Relaxed crystal structures

TiTaN2 (R-3m), relaxed in r2SCAN:
{"group": "R-3m", "cell": {"a": 3.047, "c": 15.038}, "sites": [["Ti", "3a", 0, 0, 0], ["Ta", "3b", 0, 0, 0.5], ["N", "6c", 0, 0, 0.2528]]}

Ti9MoN10 (P4/m), relaxed in r2SCAN:
{"group": "P4/m", "cell": {"a": 6.706, "c": 4.241}, "sites": [["Mo", "1a", 0, 0, 0], ["Ti", "4j", 0.1981, 0.3894, 0], ["Ti", "1d", 0.5, 0.5, 0.5], ["Ti", "4k", 0.3023, 0.1023, 0.5], ["N", "1c", 0.5, 0.5, 0], ["N", "4j", 0.3091, 0.1025, 0], ["N", "1b", 0, 0, 0.5], ["N", "4k", 0.1988, 0.398, 0.5]]}

Ti7MoN8 (Cmmm), relaxed in r2SCAN:
{"group": "Cmmm", "cell": {"a": 6.011, "b": 11.968, "c": 4.246}, "sites": [["Mo", "2a", 0, 0, 0], ["Ti", "2b", 0.5, 0, 0], ["Ti", "4i", 0, 0.2416, 0], ["Ti", "8q", 0.2496, 0.1255, 0.5], ["N", "8p", 0.2595, 0.1277, 0], ["N", "2d", 0, 0, 0.5], ["N", "2c", 0.5, 0, 0.5], ["N", "4j", 0, 0.2496, 0.5]]}

Ti7MoN8 (P63/mmc), relaxed in r2SCAN:
{"group": "P6_3/mmc", "cell": {"a": 2.975, "c": 39.841}, "sites": [["Ti", "2a", 0, 0, 0], ["Ti", "4f", "1/3", "2/3", 0.5614], ["Ti", "4f", "1/3", "2/3", 0.1239], ["Ti", "4e", 0, 0, 0.1834], ["Mo", "2d", "1/3", "2/3", 0.75], ["N", "4f", "1/3", "2/3", 0.0309], ["N", "4e", 0, 0, 0.0925], ["N", "4f", "1/3", "2/3", 0.6544], ["N", "4f", "1/3", "2/3", 0.2171]]}

Ti7MoN8 (Immm), relaxed in r2SCAN:
{"group": "Immm", "cell": {"a": 11.978, "b": 6.014, "c": 8.486}, "sites": [["Mo", "4e", 0.1161, 0, 0], ["Ti", "4e", 0.3739, 0, 0], ["Ti", "4f", 0.1325, 0.5, 0], ["Ti", "4f", 0.3803, 0.5, 0], ["Ti", "8l", 0, 0.2466, 0.2446], ["Ti", "8k", 0.25, 0.25, 0.25], ["N", "4g", 0, 0.2704, 0], ["N", "4h", 0, 0.2534, 0.5], ["N", "8n", 0.2506, 0.2504, 0], ["N", "8m", 0.1253, 0, 0.2553], ["N", "8m", 0.3756, 0, 0.2502]]}
